Relaxed surfaces of IrCoBi2Se2 (P21)

Miller indices refer to the conventional cell with roughly a = 5.2 Å, b = 6.2 Å, c = 7.7 Å, beta = 90.0°. A slab's termination, or an adsorbate's site, needn't be the most stable one. Unless it was free, the lattice is the bulk crystal's, which may come from another functional.

A (102) slab (12 Bi, 6 Co, 6 Ir and 12 Se atoms), relaxed in RPBE:
36
Lattice="6.3221 0 0 0 13.2056 0 0 0 22.2847" pbc="T T F"
Bi 5.399 1.045 7.202
Bi 5.507 7.81 7.295
Se 4.028 4.347 7.462
Se 4.136 10.96 7.632
Ir 6.239 3.466 8.135
Ir 3.268 6.556 8.262
Co 3.273 13.035 8.273
Co 6.242 10.224 8.358
Se 0.907 12.406 8.469
Bi 2.355 2.335 8.621
Se 0.836 5.811 8.563
Bi 2.277 9.069 8.674
Se 4.062 13.063 10.413
Se 4.126 6.46 10.505
Bi 5.525 3.13 10.638
Bi 5.415 9.577 10.621
Ir 0.016 12.139 10.942
Co 6.317 5.668 10.955
Ir 3.177 2.024 11.342
Co 3.156 8.496 11.33
Bi 2.364 11.034 11.647
Bi 2.254 4.587 11.663
Se 0.965 7.704 11.78
Se 0.901 1.101 11.872
Bi 5.438 5.095 13.611
Se 3.997 8.352 13.721
Bi 5.516 11.828 13.664
Se 4.068 1.758 13.816
Co 3.08 3.94 13.927
Co 0.112 1.129 14.012
Ir 0.107 7.608 14.023
Ir 3.078 10.698 14.149
Se 0.975 3.204 14.653
Se 0.867 9.817 14.822
Bi 2.346 6.354 14.99
Bi 2.238 13.118 15.082

A (102) slab with H added as an adsorbate (12 Bi, 6 Co, 1 H, 6 Ir and 12 Se atoms), relaxed in RPBE with the first 20 atoms held:
37
Lattice="6.3221 0 0 0 13.2056 0 0 0 22.2847" pbc="T T F"
Bi 5.399 1.045 5.952
Bi 5.507 7.81 6.045
Se 4.028 4.347 6.212
Se 4.136 10.96 6.382
Ir 6.239 3.466 6.885
Ir 3.268 6.556 7.012
Co 3.273 13.035 7.023
Co 6.242 10.224 7.108
Se 0.907 12.406 7.219
Se 0.836 5.811 7.313
Bi 2.355 2.335 7.371
Bi 2.277 9.069 7.424
Se 4.062 13.063 9.163
Se 4.126 6.46 9.255
Bi 5.525 3.13 9.388
Bi 5.415 9.577 9.371
Co 6.317 5.668 9.705
Ir 0.016 12.139 9.692
Ir 3.177 2.024 10.092
Co 3.156 8.496 10.08
Bi 2.247 4.604 10.43
Bi 2.355 11.028 10.412
Se 0.935 7.761 10.546
Se 0.901 1.096 10.622
Bi 5.443 5.144 12.329
Se 3.976 8.374 12.439
Bi 5.519 11.824 12.438
Se 4.067 1.781 12.564
Co 3.078 3.967 12.691
Co 0.106 1.145 12.755
Ir 3.06 10.719 12.912
Ir 0.074 7.613 12.954
Se 0.957 3.236 13.379
Se 0.865 9.881 13.701
Bi 2.376 6.403 13.786
Bi 2.232 13.146 13.828
H 5.878 7.411 14.458

A (102) slab with H added as an adsorbate (12 Bi, 6 Co, 1 H, 6 Ir and 12 Se atoms), relaxed in RPBE with the first 20 atoms held:
37
Lattice="6.3221 0 0 0 13.2056 0 0 0 22.2847" pbc="T T F"
Bi 5.399 1.045 5.952
Bi 5.507 7.81 6.045
Se 4.028 4.347 6.212
Se 4.136 10.96 6.382
Ir 6.239 3.466 6.885
Ir 3.268 6.556 7.012
Co 3.273 13.035 7.023
Co 6.242 10.224 7.108
Se 0.907 12.406 7.219
Se 0.836 5.811 7.313
Bi 2.355 2.335 7.371
Bi 2.277 9.069 7.424
Se 4.062 13.063 9.163
Se 4.126 6.46 9.255
Bi 5.525 3.13 9.388
Bi 5.415 9.577 9.371
Co 6.317 5.668 9.705
Ir 0.016 12.139 9.692
Ir 3.177 2.024 10.092
Co 3.156 8.496 10.08
Bi 2.25 4.585 10.426
Bi 2.36 11.048 10.408
Se 0.964 7.707 10.526
Se 0.884 1.133 10.628
Bi 5.456 5.097 12.381
Bi 5.516 11.865 12.396
Se 4.069 1.777 12.525
Se 4.001 8.378 12.469
Co 3.087 3.964 12.687
Ir 0.111 7.635 12.766
Co 0.101 1.114 12.882
Ir 3.073 10.734 12.905
Se 0.988 3.259 13.507
Se 0.864 9.851 13.571
Bi 2.349 6.374 13.733
Bi 2.302 13.18 13.9
H 6.056 0.889 14.317
